Relaxed point defects in AlSb (F-43m)

Each is one defect in a periodic cell, named by the atoms that it adds and removes. Nearby atoms may have rearranged, and its site needn't be the most stable one. Unless it was free, the lattice is the bulk crystal's, which may come from another functional.

One interstitial H atom (Al27HSb27, charge +1), loosely relaxed in HSE06:
55
Lattice="9.2668 0 -9.2668 0 9.2668 -9.2668 9.2668 9.2668 0" pbc="T T T"
Sb 11.077 10.567 -17.217
Sb 13.92 13.899 -16.97
Sb 16.987 16.974 -16.97
H 10.344 11.75 -16.139
Sb 10.831 7.706 -13.894
Sb 7.729 10.778 -13.879
Sb 13.93 10.829 -13.891
Sb 17.009 13.904 -13.9
Sb 13.923 16.994 -13.894
Sb 10.868 13.972 -13.825
Al 6.205 6.181 -12.358
Al 6.216 12.369 -12.36
Al 9.318 9.263 -12.34
Al 12.379 12.345 -12.328
Al 9.269 15.487 -12.309
Sb 10.829 4.627 -10.819
Sb 7.759 7.718 -10.819
Sb 13.914 7.717 -10.807
Sb 4.706 10.794 -10.847
Sb 10.833 10.816 -10.795
Sb 16.986 10.832 -10.831
Sb 7.743 13.907 -10.796
Sb 13.921 13.916 -10.812
Sb 10.854 17.014 -10.788
Al 3.109 6.168 -9.254
Al 9.315 6.192 -9.274
Al 6.232 9.264 -9.269
Al 12.376 9.261 -9.266
Al 15.436 12.344 -9.272
Al 9.288 12.36 -9.258
Al 6.182 15.438 -9.264
Sb 7.712 4.668 -7.767
Sb 4.691 7.701 -7.739
Sb 10.83 7.734 -7.717
Sb 7.75 10.815 -7.719
Sb 13.905 10.816 -7.722
Sb 10.833 13.901 -7.717
Al 3.107 3.092 -6.174
Al 0.023 6.168 -6.178
Al 6.203 6.179 -6.159
Al 12.379 6.202 -6.185
Al 9.288 9.272 -6.173
Al 15.441 9.269 -6.191
Al 6.211 12.353 -6.179
Al 3.205 9.177 -6.111
Al 9.064 3.351 -5.934
Sb 4.658 4.63 -4.634
Sb 7.744 7.734 -4.628
Sb 10.833 10.816 -4.635
Al 3.112 0.012 -3.099
Al 0.022 3.088 -3.102
Al 3.117 6.167 -3.085
Al 6.184 9.255 -3.086
Al 3.209 3.125 -0.092
Al 9.183 9.22 -0.049

One interstitial H atom (Al27HSb27, atomic moments summing to 0.4 μB), relaxed in HSE06:
55
Lattice="9.2668 0 -9.2668 0 9.2668 -9.2668 9.2668 9.2668 0" pbc="T T T"
Al 15.483 15.475 -18.519
Sb 11.211 10.489 -17.34
Sb 13.94 13.931 -16.975
Sb 17.025 17.024 -16.971
H 9.955 11.428 -16.158
Al 6.197 9.292 -15.431
Al 12.378 15.464 -15.442
Sb 10.828 7.756 -13.896
Sb 13.94 10.825 -13.895
Sb 10.857 13.926 -13.879
Sb 17.02 13.918 -13.896
Sb 13.927 17 -13.896
Sb 7.679 10.823 -13.82
Al 12.373 6.206 -12.354
Al 9.29 15.432 -12.364
Al 6.206 6.189 -12.349
Al 3.112 9.271 -12.348
Al 9.288 9.291 -12.338
Al 6.175 12.37 -12.322
Al 12.383 12.357 -12.349
Sb 10.83 4.661 -10.81
Sb 7.751 7.734 -10.803
Sb 13.929 7.74 -10.804
Sb 4.667 10.816 -10.814
Sb 10.836 10.83 -10.797
Sb 17.025 10.826 -10.807
Sb 7.739 13.919 -10.802
Sb 13.934 13.901 -10.81
Sb 10.84 16.946 -10.849
Al 6.207 3.092 -9.256
Al 3.119 6.174 -9.266
Al 9.296 6.199 -9.253
Al 6.2 9.272 -9.258
Al 12.385 9.283 -9.26
Al 9.285 12.374 -9.26
Al 9.287 18.471 -9.342
Sb 7.727 4.67 -7.729
Sb 4.699 7.684 -7.72
Sb 10.838 7.746 -7.714
Sb 7.747 10.822 -7.719
Sb 13.922 10.831 -7.711
Sb 10.836 13.912 -7.716
Al 3.113 3.107 -6.163
Al 0.032 6.194 -6.174
Al 6.211 6.172 -6.167
Al 3.205 9.203 -6.153
Al 9.288 9.28 -6.167
Al 6.213 12.368 -6.175
Al 9.094 3.239 -5.981
Sb 4.653 4.653 -4.617
Sb 7.749 7.728 -4.627
Sb 10.839 10.822 -4.627
Al 0.032 3.102 -3.087
Al 6.213 9.275 -3.082
Al 3.187 3.151 -0.059

One interstitial H atom (Al27HSb27, charge -1), relaxed in HSE06:
55
Lattice="9.2668 0 -9.2668 0 9.2668 -9.2668 9.2668 9.2668 0" pbc="T T T"
Sb 10.818 10.843 -16.983
Sb 13.988 13.869 -17.011
Sb 16.99 17.024 -16.993
Al 12.36 9.279 -15.44
Al 12.8 15.137 -15.005
Sb 17.005 13.879 -13.977
Sb 10.804 7.736 -13.9
Sb 7.76 10.844 -13.886
Sb 13.901 10.832 -13.9
H 13.924 14.279 -13.877
Sb 13.897 17.263 -13.904
Sb 10.792 13.872 -13.817
Al 15.084 15.217 -12.714
Al 9.261 3.132 -12.364
Al 12.351 6.184 -12.353
Al 15.44 9.276 -12.362
Al 9.182 9.181 -12.318
Al 12.3 12.282 -12.299
Sb 7.571 7.536 -10.963
Sb 10.795 4.67 -10.796
Sb 13.896 7.737 -10.806
Sb 10.778 10.701 -10.783
Sb 4.65 10.843 -10.775
Sb 16.979 10.846 -10.822
Sb 7.736 13.897 -10.801
Sb 13.819 13.877 -10.794
Sb 10.808 17.024 -10.811
Al 6.217 9.181 -9.351
Al 9.264 0.039 -9.27
Al 6.168 3.131 -9.275
Al 12.36 3.132 -9.259
Al 3.067 6.19 -9.256
Al 9.271 6.298 -9.264
Al 9.264 12.297 -9.27
Al 12.299 9.17 -9.185
Sb 7.753 10.7 -7.755
Sb 13.874 10.839 -7.77
Sb 7.737 4.669 -7.742
Sb 4.632 7.736 -7.731
Sb 10.792 13.895 -7.74
Sb 10.969 7.524 -7.565
Al 6.211 0.117 -6.221
Al 9.275 3.133 -6.176
Al 0.01 6.191 -6.197
Al 6.18 6.184 -6.185
Al 9.351 9.17 -6.234
Al 6.237 12.282 -6.232
Al 12.349 12.363 -6.185
Sb 10.764 10.84 -4.659
Sb 4.628 4.644 -4.64
Sb 7.727 7.736 -4.64
Al 3.046 0.117 -3.057
Al 6.177 3.101 -3.091
Al 9.254 6.194 -3.073
Al 6.197 6.193 -0.015
